Relaxed point defects in Ba2YSbO6 (Fm-3m)

Each is one defect in a periodic cell, named by the atoms that it adds and removes. Nearby atoms may have rearranged, and its site needn't be the most stable one. Unless it was free, the lattice is the bulk crystal's, which may come from another functional.

Y in place of one Sb atom (Ba12O36Sb5Y7, charge -2), loosely relaxed in r2SCAN:
60
Lattice="8.4341 4.217 -4.217 4.217 -8.4341 -4.217 -4.217 -4.217 -8.4341" pbc="T T T"
Ba 6.329 -6.323 -14.76
O 1.981 -8.435 -12.662
Y 4.205 -8.443 -12.711
O 6.441 -8.439 -12.675
O 4.21 -6.207 -12.675
Y 8.367 -4.212 -12.654
O 8.393 -6.441 -12.638
Sb 4.215 -4.217 -12.65
O 6.173 -4.221 -12.636
O 4.221 -2.227 -12.624
Y 4.224 0.006 -12.586
O -0.045 -8.427 -10.665
O 4.203 -4.191 -10.659
O 4.228 -8.435 -10.615
Ba 2.151 -10.493 -10.494
Ba 2.148 -6.381 -10.485
Ba 6.269 -6.38 -10.49
Ba 2.101 -2.11 -10.537
Ba 6.329 -2.103 -10.543
O 0.036 -4.221 -10.415
O 8.415 -4.223 -10.426
O 4.225 0.009 -10.384
O 2.03 -8.459 -8.456
O -0.014 -2.235 -8.457
Y 4.214 -8.434 -8.431
O 4.199 -6.251 -8.426
O -0.02 -6.202 -8.434
O 8.464 -6.212 -8.442
O -1.985 -4.223 -8.42
Sb -0.002 -4.218 -8.431
O 1.981 -4.182 -8.421
Y 4.205 -4.155 -8.424
O 6.441 -4.203 -8.445
Sb 8.432 -4.236 -8.45
O 10.422 -4.216 -8.401
O 8.429 -2.265 -8.439
O 4.219 -1.953 -8.423
Y 8.441 -0.062 -8.439
Sb 4.215 0.017 -8.414
O 6.206 -0.011 -8.421
O 8.42 -4.228 -6.479
Ba 2.157 -6.366 -6.369
Ba 6.275 -6.373 -6.366
O -0.009 -4.242 -6.449
O 4.238 0.008 -6.437
Ba 6.378 2.158 -6.372
Ba 2.061 -2.068 -6.274
Ba 6.317 -2.113 -6.321
O 4.2 -8.416 -6.248
O 4.222 -4.194 -6.196
O 8.444 -0.029 -6.205
O 4.225 -6.2 -4.184
O 2.231 -4.252 -4.231
Sb 4.214 -4.217 -4.214
O 0.016 -2.184 -4.214
O 4.24 -2.233 -4.213
O 2.182 0.002 -4.203
Y 4.28 -0.005 -4.209
O 6.474 0.003 -4.225
Ba 2.065 -2.061 -2.159

Y in place of one Sb atom (Ba12O36Sb5Y7, charge -1, atomic moments summing to 0.9 μB), loosely relaxed in r2SCAN:
60
Lattice="8.4341 4.217 -4.217 4.217 -8.4341 -4.217 -4.217 -4.217 -8.4341" pbc="T T T"
Ba 6.323 -6.324 -14.757
O 1.983 -8.434 -12.656
Y 4.211 -8.437 -12.718
O 6.443 -8.439 -12.669
O 4.212 -6.208 -12.672
Y 8.356 -4.213 -12.653
O 8.399 -6.44 -12.641
Sb 4.215 -4.218 -12.649
O 6.174 -4.217 -12.635
O 4.217 -2.227 -12.628
Y 4.218 0.002 -12.578
O -0.043 -8.429 -10.665
O 4.2 -4.194 -10.659
O 4.224 -8.437 -10.606
Ba 2.134 -10.516 -10.521
Ba 2.135 -6.361 -10.506
Ba 6.284 -6.359 -10.51
Ba 2.107 -2.111 -10.538
Ba 6.322 -2.109 -10.541
O 0.034 -4.22 -10.415
O 8.426 -4.223 -10.427
O 4.222 0.008 -10.385
O 2.037 -8.461 -8.453
O -0.014 -2.233 -8.453
Y 4.215 -8.434 -8.43
O 4.186 -6.259 -8.428
O -0.012 -6.202 -8.431
O 8.46 -6.213 -8.44
O -1.987 -4.223 -8.423
Sb -0.001 -4.216 -8.43
O 1.984 -4.183 -8.414
O 6.443 -4.217 -8.448
Sb 8.432 -4.237 -8.45
O 10.42 -4.217 -8.408
Y 4.212 -4.146 -8.429
O 8.419 -2.264 -8.438
O 4.231 -1.954 -8.424
Y 8.435 -0.071 -8.434
Sb 4.215 0.018 -8.413
O 6.205 0.002 -8.418
O 8.423 -4.228 -6.477
O -0.013 -4.237 -6.447
O 4.226 0.006 -6.436
Ba 6.362 2.141 -6.355
O 4.203 -8.421 -6.256
Ba 6.292 -6.352 -6.341
Ba 2.139 -6.345 -6.345
Ba 2.077 -2.089 -6.299
Ba 6.323 -2.11 -6.322
O 4.226 -4.199 -6.199
O 8.447 -0.024 -6.205
O 4.225 -6.203 -4.188
O 2.229 -4.249 -4.235
Sb 4.214 -4.219 -4.215
O 0.027 -2.175 -4.215
O 4.23 -2.234 -4.215
O 2.175 0.012 -4.202
Y 4.291 -0.006 -4.21
O 6.474 0 -4.228
Ba 2.079 -2.074 -2.14

Sb in place of one O atom (Ba12O35Sb7Y6, charge +1), loosely relaxed in r2SCAN:
60
Lattice="8.4341 4.217 -4.217 4.217 -8.4341 -4.217 -4.217 -4.217 -8.4341" pbc="T T T"
Ba 6.265 -6.306 -14.702
Y 4.162 -8.495 -12.664
O 1.954 -8.234 -12.698
O 4.341 -6.214 -12.677
Sb 4.225 -4.203 -12.682
O 6.217 -4.055 -12.672
O 6.382 -8.633 -12.584
O 8.248 -6.462 -12.616
Y 8.432 -4.241 -12.617
O 4.151 -2.197 -12.633
Ba 2.228 -6.422 -10.712
O 4.191 -4.228 -10.691
O 0.032 -8.438 -10.638
Ba 6.299 -6.383 -10.565
Ba 2.087 -2.095 -10.607
O 0.55 -4.34 -10.459
O 4.205 -8.455 -10.403
O 8.367 -4.201 -10.421
Ba 6.245 -2.175 -10.431
O 4.019 0.001 -10.403
Ba 1.993 -10.381 -10.33
O 6.374 -4.277 -8.519
Y 4.208 -4.207 -8.459
Sb -1.878 -3.879 -8.515
O 6.177 0.15 -8.51
O 2.221 -8.688 -8.365
Sb 4.187 -8.461 -8.393
O 4.056 -6.452 -8.424
O 0.765 -6.397 -8.444
O 8.442 -6.205 -8.434
Sb 0.519 -4.516 -8.443
Sb 8.335 -4.212 -8.443
Y 12.326 -4.245 -8.395
O 10.273 -4.096 -8.413
O 2.153 -3.592 -8.418
O -0.671 -2.22 -8.426
O 8.241 -2.23 -8.404
O 4.424 -1.985 -8.442
Sb 4.166 -0.022 -8.43
Ba 6.19 -6.098 -6.564
O 4.084 -8.51 -6.415
O 0.469 -4.359 -6.43
O 8.337 -4.238 -6.448
O 4.21 -0.008 -6.433
Ba 6.284 2.029 -6.354
Ba 6.3 -2.064 -6.32
Ba 2.197 -6.421 -6.192
O 4.164 -4.234 -6.207
Ba 2.14 -2.065 -6.231
O 8.465 0.022 -6.241
O 6.466 -0.062 -4.351
Y -0.01 -4.249 -4.28
O 4.33 -6.229 -4.211
Sb 4.203 -4.224 -4.203
O 4.054 -2.228 -4.217
O 0.141 -2.026 -4.237
Y 4.225 -0.006 -4.169
O 2.23 -4.365 -4.095
O 1.97 0.109 -4.129
Ba 2.022 -2.223 -2.251

Sb in place of one O atom (Ba12O35Sb7Y6, charge +3), loosely relaxed in r2SCAN:
60
Lattice="8.4341 4.217 -4.217 4.217 -8.4341 -4.217 -4.217 -4.217 -8.4341" pbc="T T T"
Ba 6.302 -6.296 -14.776
O 6.443 -8.433 -12.765
Y 4.25 -8.329 -12.65
O 8.363 -6.433 -12.671
O 4.47 -6.095 -12.678
Y 8.455 -4.293 -12.658
Sb 4.229 -4.13 -12.677
O 6.244 -3.724 -12.669
O 3.993 -2.172 -12.717
O 2.02 -8.33 -12.579
O -0.095 -8.515 -10.704
O 4.177 -4.177 -10.659
Ba 2.142 -6.333 -10.614
Ba 2.207 -1.984 -10.604
Ba 2.082 -10.458 -10.514
Ba 6.325 -6.324 -10.507
O 0.406 -3.979 -10.527
O 4.278 -8.318 -10.423
O 8.404 -4.12 -10.402
O 4.366 -0.03 -10.435
Ba 6.158 -2.312 -9.729
O 0.07 -6.265 -8.734
Sb 0.156 -3.962 -8.614
O 2.218 -8.496 -8.463
Sb 4.215 -8.433 -8.451
O 8.567 -6.205 -8.515
Y 12.501 -4.185 -8.465
Y 8.375 -0.052 -8.485
O 4.13 -6.455 -8.365
Y 4.141 -4.298 -8.377
Sb 8.441 -4.257 -8.397
O 10.415 -4.086 -8.394
Sb 4.184 0.03 -8.422
O 6.428 -4.421 -8.344
O 8.358 -2.261 -8.281
O 4.116 -1.994 -8.303
O 6.175 0.012 -8.287
O 0.006 -2.094 -8.221
Sb -1.735 -5.681 -8.122
O 1.976 -4.182 -8.13
O -0.519 -4.622 -6.585
O 4.223 -8.516 -6.453
Ba 6.312 -6.272 -6.394
O 8.423 -4.307 -6.421
O 4.105 0.057 -6.445
Ba 6.329 2.063 -6.357
Ba 2.077 -6.372 -6.34
Ba 2.181 -1.984 -6.344
O 8.542 0.051 -6.261
O 4.333 -4.24 -6.211
Ba 6.324 -2.105 -6.206
O 2.211 -4.309 -4.384
O 0.019 -2.022 -4.379
O 4.38 -6.245 -4.277
Sb 4.248 -4.249 -4.252
O 6.483 -0.134 -4.346
Y 4.265 0.035 -4.262
O 4.172 -2.236 -4.227
O 2.005 0.041 -4.171
Ba 2.034 -2.276 -2.604

Sb in place of one O atom (Ba12O35Sb7Y6, charge +5), loosely relaxed in r2SCAN:
60
Lattice="8.4341 4.217 -4.217 4.217 -8.4341 -4.217 -4.217 -4.217 -8.4341" pbc="T T T"
Ba 6.301 -6.303 -14.762
O 6.466 -8.479 -12.687
Y 4.249 -8.393 -12.654
O 8.375 -6.425 -12.689
O 4.443 -6.14 -12.655
O 6.251 -3.719 -12.681
O 2.033 -8.348 -12.642
Y 8.519 -4.292 -12.634
Sb 4.166 -4.218 -12.631
O 4.194 -2.174 -12.625
O -0.042 -8.385 -10.689
O 4.333 -4.168 -10.673
Ba 2.164 -6.404 -10.572
Ba 2.118 -10.458 -10.494
Ba 6.348 -6.366 -10.494
Ba 2.177 -2.009 -10.54
O 4.318 -0.05 -10.45
O 4.177 -8.375 -10.434
O 8.378 -4.201 -10.397
O -0.347 -4.275 -10.297
Ba 6.301 -2.226 -9.859
Sb -2.185 -6 -8.451
O 2.048 -4.269 -8.453
O 10.415 -4.154 -8.46
Y 8.399 -0.011 -8.453
O 2.234 -8.423 -8.382
Sb 4.231 -8.421 -8.449
O 4.213 -6.453 -8.398
O -0.132 -6.181 -8.436
O 8.507 -6.208 -8.384
Y 4.239 -4.278 -8.399
Sb 8.45 -4.24 -8.393
Sb 0.181 -4.123 -8.441
Y 12.457 -4.063 -8.443
O -0.059 -2.22 -8.425
O 8.428 -2.225 -8.368
Sb 4.22 0.025 -8.425
O 6.209 0.034 -8.361
O 6.459 -4.273 -8.314
O 4.22 -1.995 -8.342
O -0.351 -4.29 -6.581
O 4.332 -8.495 -6.427
Ba 6.337 -6.253 -6.381
O 8.513 -4.213 -6.422
Ba 2.212 -2.002 -6.409
O 4.218 0.065 -6.429
Ba 2.129 -6.338 -6.324
Ba 6.33 2.095 -6.341
O 4.255 -4.249 -6.224
Ba 6.308 -2.109 -6.224
O 8.487 0.07 -6.176
O 2.231 -4.282 -4.358
Sb 4.274 -4.223 -4.259
O 4.225 -2.21 -4.304
O -0.013 -1.997 -4.33
O 2.01 -0.003 -4.318
O 4.351 -6.199 -4.223
Y 4.236 0.055 -4.231
O 6.445 -0.031 -4.131
Ba 2.116 -2.219 -2.826

Sb in place of one O atom (Ba12O35Sb7Y6, charge -1), loosely relaxed in r2SCAN:
60
Lattice="8.4341 4.217 -4.217 4.217 -8.4341 -4.217 -4.217 -4.217 -8.4341" pbc="T T T"
Ba 6.29 -6.281 -14.698
O 4.342 -6.211 -12.692
Sb 4.176 -4.217 -12.69
O 6.17 -4.084 -12.704
O 3.84 -2.267 -12.653
Y 4.222 -8.455 -12.647
O 1.982 -8.396 -12.649
O 8.326 -6.393 -12.65
O 6.429 -8.46 -12.513
O 4.219 -4.276 -10.679
O 0.01 -8.418 -10.649
Ba 2.185 -6.363 -10.626
Ba 6.328 -6.369 -10.572
Ba 2.045 -10.458 -10.515
O 0.404 -4.202 -10.493
Ba 2.101 -2.078 -10.517
O 4.221 -8.416 -10.409
O 8.303 -4.224 -10.418
O 3.941 0.025 -10.397
Ba 6.176 -2.375 -10.292
O 6.176 0.133 -8.556
O 0.73 -6.226 -8.459
O 10.246 -3.989 -8.472
O 2.255 -3.865 -8.477
O 2.202 -8.644 -8.446
Sb 4.177 -8.467 -8.421
Y 0.002 -8.319 -8.427
O 4.112 -6.477 -8.408
O 8.543 -6.218 -8.44
O 6.41 -4.439 -8.366
Y 4.273 -4.286 -8.4
Sb 0.4 -4.211 -8.441
Sb 8.344 -4.241 -8.416
Y 12.293 -4.225 -8.429
O 0.143 -2.163 -8.446
O 8.157 -2.249 -8.406
O 4.332 -1.966 -8.371
Sb 4.189 0.034 -8.439
Sb -1.997 -4.604 -8.343
O 4.051 -8.483 -6.451
O 0.514 -4.192 -6.404
O 8.406 -4.227 -6.431
O 4.27 0.05 -6.442
Ba 6.272 2.06 -6.397
Ba 2.165 -6.329 -6.289
Ba 6.321 -6.348 -6.305
Ba 2.157 -2.055 -6.324
Ba 6.304 -2.114 -6.297
O 8.402 0.004 -6.264
O 4.222 -4.273 -6.19
Y -0.034 -4.264 -4.316
O 4.114 -2.262 -4.251
O 0.077 -2.026 -4.27
O 6.43 -0.243 -4.319
O 4.239 -6.228 -4.192
Sb 4.201 -4.255 -4.206
Y 4.237 -0.008 -4.188
O 1.974 0.057 -4.151
O 2.217 -4.386 -4.139
Ba 2.001 -2.287 -2.368

Sb in place of one O atom (Ba12O35Sb7Y6, charge -3), loosely relaxed in r2SCAN:
60
Lattice="8.4341 4.217 -4.217 4.217 -8.4341 -4.217 -4.217 -4.217 -8.4341" pbc="T T T"
O 7.388 -8.438 -14.994
Ba 6.298 -6.218 -14.673
O 6.184 -4.038 -12.769
O 3.93 -2.261 -12.759
O 2.002 -8.559 -12.714
Y 4.269 -8.478 -12.683
Sb 4.212 -4.205 -12.682
O 4.28 -6.211 -12.649
O 8.368 -6.249 -12.592
Y 8.377 -4.093 -12.566
O 6.374 -8.352 -12.301
O 4.336 -4.235 -10.686
O 0.13 -8.339 -10.625
Ba 6.341 -6.382 -10.572
Ba 2.156 -6.34 -10.607
Ba 2.074 -2.223 -10.619
O 0.042 -4.282 -10.492
O 4.045 -8.467 -10.425
O 7.951 -4.209 -10.407
Ba 1.974 -10.275 -10.282
Ba 6.15 -2.313 -10.124
O 10.186 -4.315 -9.091
O 2.222 -4.224 -8.797
O 4.244 -6.497 -8.491
O 0.5 -6.231 -8.468
Sb 8.374 -4.26 -8.456
Y 12.196 -4.225 -8.519
O 8.458 -2.268 -8.457
O 0.368 -2.19 -8.528
Sb 4.181 0.013 -8.508
Sb 4.228 -8.467 -8.446
O 8.384 -6.248 -8.41
Y 4.276 -4.304 -8.368
Sb 0.352 -4.223 -8.448
O 6.466 -0.033 -8.31
O 2.238 -8.498 -8.24
O 6.436 -4.28 -8.154
O 4.235 -2.176 -8.171
Sb -2.083 -4.305 -7.94
O 4.369 -8.406 -6.501
O 8.579 -4.217 -6.479
Ba 6.322 1.928 -6.46
Ba 2.192 -6.353 -6.393
O 0.747 -4.192 -6.449
O 4.339 0.058 -6.428
Ba 6.347 -6.373 -6.301
Ba 2.235 -2.039 -6.347
Ba 6.356 -2.035 -6.348
O 4.127 -4.377 -6.17
O 8.418 -0.046 -6.229
O 2.007 -0.035 -4.356
Y 0.107 -4.242 -4.326
O 4.303 -2.262 -4.308
Sb 4.224 -4.247 -4.192
O 0.041 -2.01 -4.223
O 6.444 -0.145 -4.183
Y 4.227 -0.031 -4.244
O 4.021 -6.205 -4.136
O 2.28 -4.134 -3.989
Ba 2.062 -2.105 -2.169

Sb in place of one O atom (Ba12O35Sb7Y6, charge +2, atomic moments summing to 0.7 μB), loosely relaxed in r2SCAN:
60
Lattice="8.4341 4.217 -4.217 4.217 -8.4341 -4.217 -4.217 -4.217 -8.4341" pbc="T T T"
Ba 6.318 -6.299 -14.769
O 6.441 -8.422 -12.72
O 4.467 -6.105 -12.709
Sb 4.197 -4.156 -12.665
O 6.227 -3.809 -12.708
O 2.029 -8.333 -12.629
Y 4.242 -8.328 -12.647
O 8.355 -6.429 -12.634
Y 8.473 -4.294 -12.648
O 3.933 -2.199 -12.63
O -0.02 -8.526 -10.698
O 4.227 -4.215 -10.662
Ba 2.08 -6.306 -10.567
Ba 2.126 -10.488 -10.514
Ba 6.321 -6.327 -10.509
O 0.201 -4.009 -10.506
Ba 2.136 -2.049 -10.531
O 4.219 -8.287 -10.422
O 8.399 -4.107 -10.394
O 4.329 0.006 -10.425
Ba 6.234 -2.238 -9.729
O 0.021 -6.293 -8.681
O 8.587 -6.201 -8.532
Y 12.495 -4.186 -8.457
Sb 0.04 -3.997 -8.489
Y 8.409 -0.028 -8.459
O 2.213 -8.491 -8.44
Sb 4.2 -8.411 -8.45
Y 4.147 -4.287 -8.397
Sb 8.447 -4.251 -8.393
O 1.972 -4.193 -8.372
O 10.415 -4.063 -8.409
Sb 4.182 0.033 -8.419
O 4.129 -6.445 -8.339
Sb -1.929 -5.871 -8.313
O 6.437 -4.413 -8.349
O 0.084 -2.061 -8.262
O 4.128 -1.99 -8.328
O 6.184 0.044 -8.317
O 8.365 -2.251 -8.241
O 4.247 -8.535 -6.454
Ba 2.035 -6.307 -6.353
Ba 6.333 -6.294 -6.388
O -0.057 -4.379 -6.429
O 8.441 -4.322 -6.422
Ba 2.15 -2.038 -6.395
O 4.149 0.032 -6.444
Ba 6.339 2.08 -6.347
O 4.273 -4.232 -6.218
Ba 6.3 -2.111 -6.205
O 8.497 0.102 -6.226
O 0.011 -1.989 -4.382
O 4.429 -6.259 -4.284
O 2.252 -4.373 -4.309
Sb 4.271 -4.272 -4.251
O 4.198 -2.249 -4.254
O 6.458 -0.172 -4.293
Y 4.255 0.041 -4.247
O 1.992 0.064 -4.241
Ba 2.069 -2.226 -2.75

Sb in place of one O atom (Ba12O35Sb7Y6, charge +4, atomic moments summing to 0.7 μB), loosely relaxed in r2SCAN:
60
Lattice="8.4341 4.217 -4.217 4.217 -8.4341 -4.217 -4.217 -4.217 -8.4341" pbc="T T T"
Ba 6.302 -6.299 -14.764
O 6.446 -8.507 -12.658
Y 4.238 -8.405 -12.655
O 2.032 -8.328 -12.655
O 8.329 -6.413 -12.676
O 4.44 -6.151 -12.658
O 6.233 -3.773 -12.672
Y 8.5 -4.272 -12.638
Sb 4.171 -4.218 -12.637
O 4.119 -2.192 -12.639
O -0.018 -8.393 -10.694
O 4.294 -4.178 -10.669
Ba 2.141 -6.386 -10.577
Ba 2.115 -10.476 -10.484
Ba 6.34 -6.343 -10.504
Ba 2.175 -2.033 -10.542
O 4.175 -8.382 -10.442
O 8.407 -4.188 -10.392
O 4.276 -0.031 -10.427
O -0.196 -4.233 -10.347
Ba 6.308 -2.191 -9.795
Sb 4.211 -8.409 -8.459
O -0.068 -6.171 -8.457
O 2.217 -8.444 -8.411
O 4.161 -6.442 -8.428
O 8.566 -6.208 -8.403
Sb -2.199 -6.012 -8.439
Y 4.245 -4.274 -8.406
O 2.059 -4.177 -8.446
Sb 8.459 -4.242 -8.391
Sb 0.18 -4.141 -8.441
O 10.427 -4.119 -8.447
Y 12.476 -4.089 -8.443
O -0.175 -2.246 -8.413
Sb 4.201 0.036 -8.414
Y 8.418 -0.007 -8.439
O 6.202 0.078 -8.36
O 6.47 -4.337 -8.325
O 8.432 -2.229 -8.329
O 4.218 -1.984 -8.307
O -0.205 -4.274 -6.534
O 4.281 -8.458 -6.448
Ba 6.338 -6.277 -6.383
O 8.509 -4.243 -6.419
Ba 2.195 -2.023 -6.406
O 4.21 0.081 -6.427
Ba 2.112 -6.329 -6.319
Ba 6.335 2.104 -6.347
O 4.255 -4.28 -6.226
Ba 6.316 -2.108 -6.22
O 8.47 0.054 -6.186
O 2.247 -4.34 -4.333
Sb 4.276 -4.24 -4.259
O 4.227 -2.219 -4.344
O -0.014 -1.987 -4.331
O 1.999 0.051 -4.318
O 4.402 -6.22 -4.215
O 6.444 -0.079 -4.158
Y 4.247 0.059 -4.237
Ba 2.129 -2.177 -2.86

Sb in place of one O atom (Ba12O35Sb7Y6, charge -4, atomic moments summing to 0.7 μB), loosely relaxed in r2SCAN:
60
Lattice="8.4341 4.217 -4.217 4.217 -8.4341 -4.217 -4.217 -4.217 -8.4341" pbc="T T T"
O 7.272 -8.411 -14.998
Ba 6.277 -6.184 -14.686
O 6.181 -4.035 -12.774
O 3.925 -2.262 -12.778
O 1.985 -8.548 -12.704
Y 4.264 -8.451 -12.692
O 4.269 -6.199 -12.672
Sb 4.206 -4.201 -12.697
O 8.381 -6.249 -12.649
Y 8.367 -4.083 -12.561
O 6.363 -8.3 -12.296
O 4.337 -4.266 -10.706
Ba 2.044 -2.215 -10.658
O 0.12 -8.286 -10.627
Ba 6.324 -6.375 -10.565
Ba 2.158 -6.328 -10.635
O -0.052 -4.333 -10.565
O 4.035 -8.44 -10.42
O 7.965 -4.25 -10.409
Ba 1.95 -10.215 -10.301
Ba 6.099 -2.387 -10.062
O 10.2 -4.338 -9.062
O 2.258 -4.214 -8.928
O 0.382 -2.119 -8.562
O 4.23 -6.505 -8.47
O 0.609 -6.288 -8.478
Sb 8.377 -4.269 -8.452
Sb 0.387 -4.24 -8.454
Y 12.241 -4.22 -8.478
O 8.457 -2.272 -8.485
Sb 4.187 0.021 -8.541
Sb 4.23 -8.47 -8.438
O 8.382 -6.257 -8.389
Y 4.26 -4.32 -8.338
O 6.453 -0.053 -8.253
O 2.253 -8.536 -8.199
O 6.432 -4.322 -8.15
O 4.229 -2.197 -8.109
Sb -2.037 -4.351 -7.747
O 4.417 -8.414 -6.485
O 8.542 -4.183 -6.48
Ba 6.33 1.933 -6.46
Ba 2.205 -6.404 -6.365
O 0.924 -4.193 -6.436
Ba 2.228 -1.994 -6.365
Ba 6.362 -2.032 -6.356
O 4.325 0.102 -6.449
Ba 6.381 -6.405 -6.234
O 4.117 -4.418 -6.157
O 8.406 -0.039 -6.243
Y 0.091 -4.239 -4.399
O 4.293 -2.26 -4.363
O 1.998 -0.025 -4.388
Y 4.217 -0.032 -4.277
Sb 4.201 -4.235 -4.19
O 0.048 -2.011 -4.239
O 6.433 -0.141 -4.196
O 4.04 -6.197 -4.102
O 2.262 -4.126 -3.945
Ba 2.067 -2.081 -2.136

Sb in place of one Ba atom (Ba11O36Sb7Y6, charge +1), loosely relaxed in r2SCAN:
60
Lattice="8.4341 4.217 -4.217 4.217 -8.4341 -4.217 -4.217 -4.217 -8.4341" pbc="T T T"
Ba 6.388 -6.37 -14.732
O 6.436 -8.529 -12.651
O 1.98 -8.325 -12.694
O 8.301 -6.437 -12.667
O 4.168 -2.222 -12.651
Y 0.03 -12.615 -12.637
Y 4.181 -8.462 -12.638
O 4.273 -6.206 -12.647
Sb 4.21 -4.216 -12.639
O 6.202 -4.159 -12.617
O -0.121 -8.329 -10.687
Ba 2.106 -6.363 -10.578
Ba 6.318 -6.303 -10.563
O 4.17 -4.208 -10.647
Ba 6.305 -2.173 -10.581
Ba 2.095 -2.098 -10.568
O 4.264 -8.405 -10.433
O 0.081 -4.305 -10.441
O 8.457 -4.274 -10.44
O 4.192 -0.033 -10.436
O -1.991 -4.29 -8.552
O 6.255 0.326 -8.646
Y 0.017 -8.453 -8.477
O 2.222 -8.457 -8.471
Sb 4.2 -8.402 -8.464
O 6.436 -4.278 -8.472
Sb -0.02 -4.195 -8.471
O -0.03 -2.229 -8.538
O 8.362 -2.238 -8.508
Sb 4.19 0.026 -8.465
O 4.19 -6.433 -8.41
O 8.46 -6.231 -8.402
Y 4.213 -4.201 -8.428
Sb 8.424 -4.239 -8.447
O 10.42 -4.191 -8.43
O 4.403 -1.944 -8.423
O 0.031 -6.171 -8.285
O 1.954 -4.157 -8.269
Y 8.544 -0.13 -8.328
O 4.173 -8.54 -6.489
O 8.415 -4.181 -6.457
O 4.315 0.032 -6.489
O -0.285 -3.949 -6.402
Ba 2.148 -6.374 -6.346
Ba 6.319 -6.297 -6.301
Ba 6.312 -2.164 -6.274
Ba 2.177 -2.092 -6.341
O 4.253 -4.205 -6.229
O 8.444 0.014 -6.209
Ba 6.311 2.134 -6.247
Sb -1.656 -2.487 -5.86
O -0.192 -2.044 -4.463
O 4.16 -6.193 -4.3
O 2.208 -4.206 -4.318
O 4.172 -2.216 -4.281
Sb 4.221 -4.216 -4.228
O 1.959 -0.088 -4.204
Y 4.217 -0.016 -4.23
O 6.44 -0.048 -4.247
Ba 2.135 -2.095 -2.079

Sb in place of one Y atom (Ba12O36Sb7Y5, charge +2), loosely relaxed in r2SCAN:
60
Lattice="8.4341 4.217 -4.217 4.217 -8.4341 -4.217 -4.217 -4.217 -8.4341" pbc="T T T"
Ba 6.327 -6.333 -14.763
O 1.979 -8.501 -12.658
Y 4.218 -8.435 -12.652
O 6.456 -8.446 -12.719
O 8.422 -6.46 -12.71
O 4.196 -6.198 -12.648
Sb 4.215 -4.211 -12.648
O 6.192 -4.16 -12.636
O 4.221 -2.03 -12.645
Sb 4.217 -0.001 -12.649
O 0.01 -8.497 -10.675
O 4.213 -4.17 -10.672
O 4.224 -0.003 -10.618
Ba 2.105 -10.55 -10.547
Ba 2.11 -6.322 -10.539
Ba 6.322 -6.324 -10.538
Ba 2.111 -2.104 -10.547
Ba 6.322 -2.105 -10.544
O 4.24 -8.434 -10.413
O -0.065 -4.223 -10.405
O 8.505 -4.224 -10.41
O 4.216 -1.978 -8.478
O 6.192 -0.01 -8.487
Y 0 -8.435 -8.434
O 2.243 -8.425 -8.378
Sb 4.22 -8.432 -8.427
O 4.219 -6.457 -8.386
O -0.07 -6.195 -8.437
O 8.502 -6.191 -8.438
O -2.19 -4.214 -8.436
Sb -0.008 -4.217 -8.431
O 1.977 -4.221 -8.426
Y 4.218 -4.217 -8.433
O 6.458 -4.215 -8.44
Sb 8.443 -4.217 -8.433
O 10.625 -4.217 -8.427
O -0.065 -2.244 -8.427
O 8.501 -2.239 -8.427
Sb 4.215 -0.002 -8.438
Y 8.434 0.001 -8.43
O -0.07 -4.21 -6.453
O 8.499 -4.213 -6.459
O 4.195 0 -6.451
Ba 2.111 -6.332 -6.323
Ba 6.325 -6.328 -6.319
Ba 2.112 -2.111 -6.327
Ba 6.324 -2.114 -6.326
Ba 6.333 2.115 -6.315
O 4.212 -8.428 -6.245
O 4.22 -4.265 -6.193
O 8.423 0.062 -6.189
O 4.215 -6.403 -4.218
O 2.243 -4.277 -4.229
Sb 4.22 -4.224 -4.218
O 4.237 -2.237 -4.216
O 0.014 -1.974 -4.153
Y 4.218 0.001 -4.213
O 6.456 0.067 -4.205
O 1.979 0.013 -4.145
Ba 2.103 -2.104 -2.1
